Relaxed point defects in YSi2 (P6/mmm)

Each is one defect in a periodic cell, named by the atoms that it adds and removes. Nearby atoms may have rearranged, and its site needn't be the most stable one. Unless it was free, the lattice is the bulk crystal's, which may come from another functional.

Al in place of one Y atom (AlSi32Y15), relaxed in r2SCAN:
48
Lattice="-6.0985 3.521 -8.0045 2.0328 -10.5629 0 4.0657 -21.1258 16.009" pbc="T T T"
Si -4.071 -4.72 -6.099
Si -4.076 -2.374 -5.982
Y -2.033 -3.521 -4.002
Y -4.064 0.002 -4.002
Si -2.015 -12.888 -2.023
Si -2.043 -8.21 -2.014
Si -2.027 -5.855 -2.028
Si -4.057 -4.683 -2.028
Si -0.015 -9.38 -1.94
Si -2.014 -1.156 -1.906
Y -2.082 -10.559 0
Y -0.028 -7.002 0
Y -2.045 -3.541 0
Al 0 0 0
Si 2.038 -12.885 1.906
Si 0.019 -11.719 1.906
Si -0.015 -9.38 1.94
Si 0.006 -16.418 2.028
Si -2.024 -15.246 2.028
Si -2.015 -12.888 2.023
Si -2.043 -8.21 2.014
Si 0.01 -4.668 2.023
Y 0 -14.084 4.002
Y -2.032 -10.561 4.002
Y 2.033 -10.563 3.987
Y -0.001 -7.044 4.002
Si -0.01 -23.499 5.982
Si 2.043 -19.958 5.99
Si 2.015 -15.279 5.982
Si 2.024 -12.922 5.977
Si -0.006 -11.75 5.977
Si 0.015 -18.787 6.064
Si -0.019 -16.449 6.099
Si -2.038 -15.283 6.099
Y 0.028 -21.166 8.004
Y 2.082 -17.609 8.004
Y 0.012 -14.063 8.004
Y 2.033 -10.563 8.004
Si 2.014 -27.012 9.91
Si 0.015 -18.787 9.945
Si 4.057 -23.484 10.032
Si 2.027 -22.312 10.032
Si 2.043 -19.958 10.018
Si 2.015 -15.279 10.027
Y 4.066 -21.126 12.022
Y 2.032 -17.607 12.007
Si 4.076 -25.794 13.986
Si 4.071 -23.448 14.103

Al in place of one Si atom (AlSi31Y16), relaxed in r2SCAN:
48
Lattice="-6.0985 3.521 -8.0045 2.0328 -10.5629 0 4.0657 -21.1258 16.009" pbc="T T T"
Al -4.06 -4.698 -6.003
Si -4.032 -2.312 -6.003
Y -4.052 -0.01 -3.989
Si -4.073 -4.69 -2.067
Si -2.033 -12.905 -1.995
Si -0.004 -9.392 -2.008
Si -2.029 -8.213 -1.997
Si -2.043 -5.863 -2.018
Si -2.019 -1.182 -2.001
Y -2.017 -10.57 -0.014
Y -4.064 -7.019 -0.018
Y -0.048 -7.014 -0.029
Y -2.052 -3.534 -0.018
Y -0.007 -0.065 -0.017
Si -0.041 -16.408 2.001
Si -2.053 -15.246 2.001
Si 2.019 -12.969 2.001
Si -2.073 -12.902 2.001
Si 0.001 -11.794 2.001
Si -0.014 -9.436 2.001
Si -1.996 -8.183 2.001
Si -0.009 -4.743 2.001
Y -2.031 -17.582 4.021
Y 1.985 -17.577 4.032
Y -0.019 -14.097 4.021
Y -2.017 -10.57 4.016
Y 2.026 -10.628 4.019
Si 0 -23.468 5.997
Si 2.029 -19.955 6.01
Si 0.004 -18.776 5.999
Si -0.01 -16.425 6.02
Si 2.033 -15.262 5.999
Si 2.041 -12.915 6.003
Si 0.014 -11.745 6.003
Si -2.04 -15.253 6.07
Y 0.014 -21.136 7.991
Y 2.018 -17.596 7.989
Y 0.053 -14.046 7.988
Si 2.07 -27.016 10.006
Si 4.11 -23.431 10.006
Si 2.083 -22.271 10.006
Si 2.005 -19.921 10.006
Si -0.041 -18.805 10.006
Si 2.035 -15.209 10.006
Y 4.05 -28.159 12.022
Y 2.086 -24.609 12.024
Si 4.066 -25.825 14.012
Si 4.074 -23.478 14.008
